Relaxed structures: C2/c GdNbO4(010) on Pnma GeSe(001)

3 cells of GdNbO4(010) on 2 of GeSe(001), with [102] along [010]; the film is strained by +3.7% and −1.9% in the plane and −0.2% along its normal. The learned potential PET-MAD placed the film on the substrate, for up to three pairs of terminations. DFT then relaxed up to 6 Å on each side of the interface, with the rest of the substrate held and the rest of the film rigid, and the same atoms of each slab alone.

The interface (24 Gd, 40 Ge, 24 Nb, 96 O and 40 Se atoms), relaxed in r2SCAN+rVV10:
224
Lattice="-7.5709 0 0 -3.7854 -10.9043 0 0 0 60.48" pbc="T T F"
Ge -8.517 -10.392 7.474
Ge -4.731 -10.392 7.474
Se -10.409 -9.37 8.835
Se -6.623 -9.37 8.835
Se -4.735 -1.708 8.755
Se -0.949 -1.708 8.755
Ge -6.627 -6.803 9.299
Ge -2.842 -6.803 9.299
Ge -6.628 -1.326 10.434
Ge -2.843 -1.326 10.434
Se -8.52 -7.095 10.968
Se -4.734 -7.095 10.968
Se -6.623 -3.816 11.049
Se -2.838 -3.816 11.049
Ge -8.517 -9.614 11.62
Ge -4.731 -9.614 11.62
Ge -8.515 -4.086 12.745
Ge -4.73 -4.086 12.745
Se -10.41 -9.292 13.306
Se -6.625 -9.292 13.306
Se -4.732 -1.612 13.409
Se -0.946 -1.612 13.409
Ge -6.625 -6.796 13.889
Ge -2.839 -6.796 13.889
Ge -6.624 -1.344 15.112
Ge -2.839 -1.344 15.112
Se -8.517 -7.064 15.592
Se -4.732 -7.064 15.592
Se -6.625 -3.84 15.695
Se -2.839 -3.84 15.695
Ge -8.517 -9.56 16.175
Ge -4.732 -9.56 16.175
Ge -8.517 -4.108 17.398
Ge -4.732 -4.108 17.398
Se -10.41 -9.292 17.877
Se -6.625 -9.292 17.877
Se -4.732 -1.612 17.98
Se -0.946 -1.612 17.98
Ge -6.625 -6.796 18.46
Ge -2.839 -6.796 18.46
Ge -6.624 -1.344 19.683
Ge -2.839 -1.344 19.683
Se -8.517 -7.064 20.163
Se -4.732 -7.064 20.163
Se -6.625 -3.84 20.266
Se -2.839 -3.84 20.266
Ge -8.517 -9.56 20.746
Ge -4.732 -9.56 20.746
Ge -8.517 -4.108 21.969
Ge -4.732 -4.108 21.969
Se -10.41 -9.292 22.448
Se -6.625 -9.292 22.448
Se -4.732 -1.612 22.552
Se -0.946 -1.612 22.552
Ge -6.625 -6.796 23.031
Ge -2.839 -6.796 23.031
Ge -6.624 -1.344 24.254
Ge -2.839 -1.344 24.254
Se -8.517 -7.064 24.734
Se -4.732 -7.064 24.734
Se -6.622 -3.829 24.783
Se -2.836 -3.829 24.811
Ge -8.513 -9.542 25.437
Ge -4.734 -9.542 25.438
Ge -8.508 -4.157 26.476
Ge -4.735 -4.157 26.478
Se -4.744 -1.603 27.134
Se -0.922 -1.605 27.138
Se -10.408 -9.315 27.169
Se -6.624 -9.288 27.159
Ge -6.62 -6.803 27.715
Ge -2.836 -6.861 27.776
Ge -6.617 -1.443 28.843
Se -2.836 -4 28.895
Ge -2.835 -1.442 28.854
Se -6.615 -4.006 29.055
Se -8.471 -7.162 29.484
Se -4.767 -7.167 29.486
Ge -8.544 -4.848 30.442
Ge -4.687 -4.849 30.435
O -6.545 -10.091 32.038
O -10.479 -9.47 32.035
O -2.897 -2.158 32.048
O -2.779 -6.474 32.069
O -6.657 -5.816 32.072
O -6.563 -2.79 32.096
Gd -6.615 -7.972 32.962
Gd -2.833 -4.303 33.002
Gd -6.618 -0.662 32.997
Nb -2.835 -7.989 33.088
Nb -6.614 -4.29 33.135
Nb -2.831 -0.668 33.095
O -8.662 -8.104 33.915
O -4.575 -7.829 33.934
O -1.09 -0.803 33.941
O -4.573 -0.532 33.931
O -4.898 -4.428 33.994
O -8.333 -4.177 33.986
O -10.596 -9.932 34.72
O -6.423 -9.585 34.717
O -6.817 -6.327 34.723
O -2.631 -5.942 34.733
O -3.028 -2.665 34.728
O -6.419 -2.306 34.741
Nb -4.728 -9.761 35.565
Nb -8.506 -6.123 35.577
Nb -4.723 -2.499 35.584
Gd -8.507 -9.762 35.729
Gd -4.724 -6.135 35.733
Gd -0.94 -2.489 35.74
O -4.401 -8.289 36.648
O -8.836 -7.61 36.643
O -4.396 -1.014 36.65
O -1.261 -0.331 36.648
O -8.183 -4.652 36.663
O -5.039 -3.972 36.669
O -10.033 -10.111 37.534
O -6.981 -9.417 37.531
O -6.247 -6.476 37.534
O -3.196 -5.782 37.531
O -2.462 -2.841 37.534
O -6.981 -2.147 37.531
Gd -2.831 -7.945 38.436
Gd -6.616 -4.31 38.436
Gd -2.831 -0.675 38.436
Nb -6.616 -7.946 38.614
Nb -2.831 -4.311 38.614
Nb -6.616 -0.676 38.614
O -4.921 -8.124 39.48
O -8.312 -7.767 39.478
O -8.706 -4.489 39.48
O -4.527 -4.132 39.478
O -4.921 -0.854 39.48
O -0.741 -0.497 39.478
O -6.812 -9.943 40.192
O -10.205 -9.582 40.193
O -3.027 -6.308 40.192
O -6.419 -5.948 40.193
O -6.812 -2.673 40.192
O -2.634 -2.313 40.193
Nb -8.508 -9.765 41.057
Nb -4.723 -6.131 41.057
Nb -0.938 -2.496 41.057
Gd -4.723 -9.764 41.235
Gd -8.508 -6.129 41.235
Gd -4.723 -2.494 41.235
O -8.141 -8.294 42.137
O -5.087 -7.6 42.141
O -4.356 -4.659 42.137
O -8.873 -3.965 42.141
O -0.57 -1.024 42.137
O -5.087 -0.331 42.141
O -6.247 -10.111 43.032
O -10.766 -9.417 43.029
O -2.462 -6.476 43.032
O -6.981 -5.782 43.029
O -6.247 -2.841 43.032
O -3.195 -2.147 43.029
Gd -6.616 -7.945 43.934
Gd -2.831 -4.31 43.934
Gd -6.616 -0.675 43.934
Nb -2.831 -7.946 44.112
Nb -6.616 -4.311 44.112
Nb -2.831 -0.676 44.112
O -8.706 -8.124 44.978
O -4.527 -7.767 44.976
O -4.921 -4.489 44.978
O -8.312 -4.132 44.976
O -1.135 -0.854 44.978
O -4.527 -0.497 44.976
O -10.598 -9.943 45.69
O -6.419 -9.582 45.691
O -6.812 -6.308 45.69
O -2.634 -5.948 45.691
O -3.027 -2.673 45.69
O -6.419 -2.313 45.691
Nb -4.723 -9.765 46.555
Nb -8.508 -6.131 46.555
Nb -4.723 -2.496 46.555
Gd -8.508 -9.764 46.733
Gd -4.723 -6.129 46.733
Gd -0.937 -2.494 46.733
O -4.356 -8.294 47.635
O -8.873 -7.6 47.639
O -8.141 -4.659 47.635
O -5.087 -3.965 47.639
O -4.356 -1.024 47.635
O -1.302 -0.331 47.639
O -10.057 -10.085 48.497
O -6.962 -9.444 48.496
O -6.272 -6.451 48.497
O -3.176 -5.809 48.496
O -2.486 -2.816 48.497
O -6.962 -2.175 48.496
Gd -2.835 -7.946 49.414
Gd -6.62 -4.311 49.414
Gd -2.835 -0.677 49.414
Nb -6.621 -7.946 49.547
Nb -2.835 -4.311 49.547
Nb -6.621 -0.676 49.547
O -4.927 -8.152 50.39
O -8.314 -7.744 50.389
O -8.713 -4.517 50.39
O -4.529 -4.109 50.389
O -4.928 -0.882 50.39
O -0.744 -0.474 50.389
O -6.784 -9.918 51.206
O -10.243 -9.614 51.202
O -2.998 -6.284 51.206
O -6.458 -5.979 51.202
O -6.784 -2.649 51.206
O -2.672 -2.344 51.202
Nb -8.514 -9.767 52.062
Gd -4.728 -9.766 52.074
Gd -8.514 -6.131 52.074
Nb -4.729 -6.132 52.062
Gd -4.728 -2.497 52.074
Nb -0.943 -2.497 52.062
O -8.445 -8.237 53.062
O -4.797 -7.663 53.061
O -4.659 -4.602 53.062
O -8.583 -4.028 53.061
O -0.874 -0.967 53.062
O -4.797 -0.394 53.061

The strained slab of C2/c GdNbO4(010) alone (24 Gd, 24 Nb and 96 O atoms), relaxed in r2SCAN+rVV10:
144
Lattice="-7.5709 0 0 -3.7854 -10.9043 0 0 0 34.56" pbc="T T F"
O -6.543 -10.087 6.753
O -10.458 -9.461 6.754
O -2.757 -6.453 6.753
O -6.672 -5.826 6.754
O -6.543 -2.818 6.753
O -2.887 -2.192 6.753
Gd -6.607 -7.957 7.701
Gd -2.822 -4.322 7.701
Gd -6.607 -0.688 7.701
Nb -2.822 -7.956 7.781
Nb -6.607 -4.322 7.781
Nb -2.822 -0.687 7.781
O -8.657 -8.092 8.632
O -4.558 -7.823 8.632
O -4.871 -4.457 8.632
O -8.343 -4.189 8.632
O -1.086 -0.822 8.632
O -4.558 -0.554 8.632
O -10.59 -9.964 9.43
O -6.409 -9.587 9.429
O -6.805 -6.33 9.43
O -2.623 -5.952 9.429
O -3.019 -2.695 9.43
O -6.409 -2.317 9.429
Nb -4.714 -9.775 10.274
Nb -8.5 -6.14 10.274
Nb -4.714 -2.505 10.274
Gd -8.499 -9.775 10.428
Gd -4.714 -6.14 10.428
Gd -0.928 -2.505 10.428
O -4.387 -8.295 11.347
O -8.824 -7.62 11.347
O -8.172 -4.66 11.347
O -5.039 -3.985 11.347
O -4.387 -1.025 11.347
O -1.253 -0.351 11.347
O -10.023 -10.122 12.23
O -6.971 -9.428 12.227
O -6.237 -6.487 12.23
O -3.186 -5.793 12.227
O -2.452 -2.853 12.23
O -6.971 -2.158 12.227
Gd -2.821 -7.956 13.132
Gd -6.606 -4.322 13.132
Gd -2.821 -0.687 13.132
Nb -6.606 -7.957 13.31
Nb -2.821 -4.323 13.31
Nb -6.606 -0.688 13.31
O -4.911 -8.135 14.177
O -8.302 -7.778 14.174
O -8.696 -4.5 14.177
O -4.516 -4.143 14.174
O -4.911 -0.866 14.177
O -0.731 -0.508 14.174
O -6.802 -9.954 14.888
O -10.195 -9.594 14.889
O -3.017 -6.319 14.888
O -6.409 -5.959 14.889
O -6.802 -2.684 14.888
O -2.624 -2.324 14.889
Nb -8.498 -9.777 15.754
Nb -4.713 -6.142 15.754
Nb -0.927 -2.507 15.754
Gd -4.713 -9.775 15.931
Gd -8.498 -6.14 15.931
Gd -4.713 -2.506 15.931
O -8.131 -8.305 16.834
O -5.077 -7.611 16.837
O -4.346 -4.67 16.834
O -8.863 -3.977 16.837
O -0.56 -1.035 16.834
O -5.077 -0.342 16.837
O -6.237 -10.122 17.728
O -10.756 -9.428 17.725
O -2.452 -6.487 17.728
O -6.971 -5.793 17.725
O -6.237 -2.853 17.728
O -3.186 -2.158 17.725
Gd -6.606 -7.956 18.63
Gd -2.821 -4.322 18.63
Gd -6.606 -0.687 18.63
Nb -2.821 -7.957 18.808
Nb -6.606 -4.323 18.808
Nb -2.821 -0.688 18.808
O -8.696 -8.135 19.675
O -4.516 -7.778 19.672
O -4.911 -4.5 19.675
O -8.302 -4.143 19.672
O -1.125 -0.866 19.675
O -4.517 -0.508 19.672
O -10.588 -9.954 20.386
O -6.409 -9.594 20.387
O -6.802 -6.319 20.386
O -2.624 -5.959 20.387
O -3.017 -2.684 20.386
O -6.409 -2.324 20.387
Nb -4.713 -9.777 21.251
Nb -8.498 -6.142 21.251
Nb -4.713 -2.507 21.251
Gd -8.498 -9.775 21.429
Gd -4.713 -6.14 21.429
Gd -0.927 -2.506 21.429
O -4.346 -8.305 22.332
O -8.863 -7.611 22.335
O -8.131 -4.67 22.332
O -5.077 -3.977 22.335
O -4.346 -1.035 22.332
O -1.292 -0.342 22.335
O -10.047 -10.097 23.193
O -6.952 -9.455 23.192
O -6.262 -6.462 23.193
O -3.166 -5.821 23.192
O -2.476 -2.827 23.193
O -6.952 -2.186 23.192
Gd -2.825 -7.957 24.11
Gd -6.61 -4.323 24.11
Gd -2.825 -0.688 24.11
Nb -6.611 -7.957 24.243
Nb -2.825 -4.322 24.243
Nb -6.611 -0.688 24.243
O -4.918 -8.163 25.086
O -8.305 -7.755 25.085
O -8.703 -4.528 25.086
O -4.519 -4.12 25.085
O -4.918 -0.894 25.086
O -0.734 -0.486 25.085
O -6.774 -9.93 25.902
O -10.233 -9.625 25.898
O -2.988 -6.295 25.902
O -6.448 -5.99 25.898
O -6.774 -2.66 25.902
O -2.662 -2.356 25.898
Nb -8.504 -9.778 26.758
Gd -4.718 -9.777 26.771
Gd -8.504 -6.143 26.771
Nb -4.719 -6.143 26.758
Gd -4.718 -2.508 26.771
Nb -0.933 -2.508 26.758
O -8.435 -8.248 27.758
O -4.787 -7.674 27.757
O -4.649 -4.613 27.758
O -8.573 -4.04 27.757
O -0.864 -0.979 27.758
O -4.787 -0.405 27.757
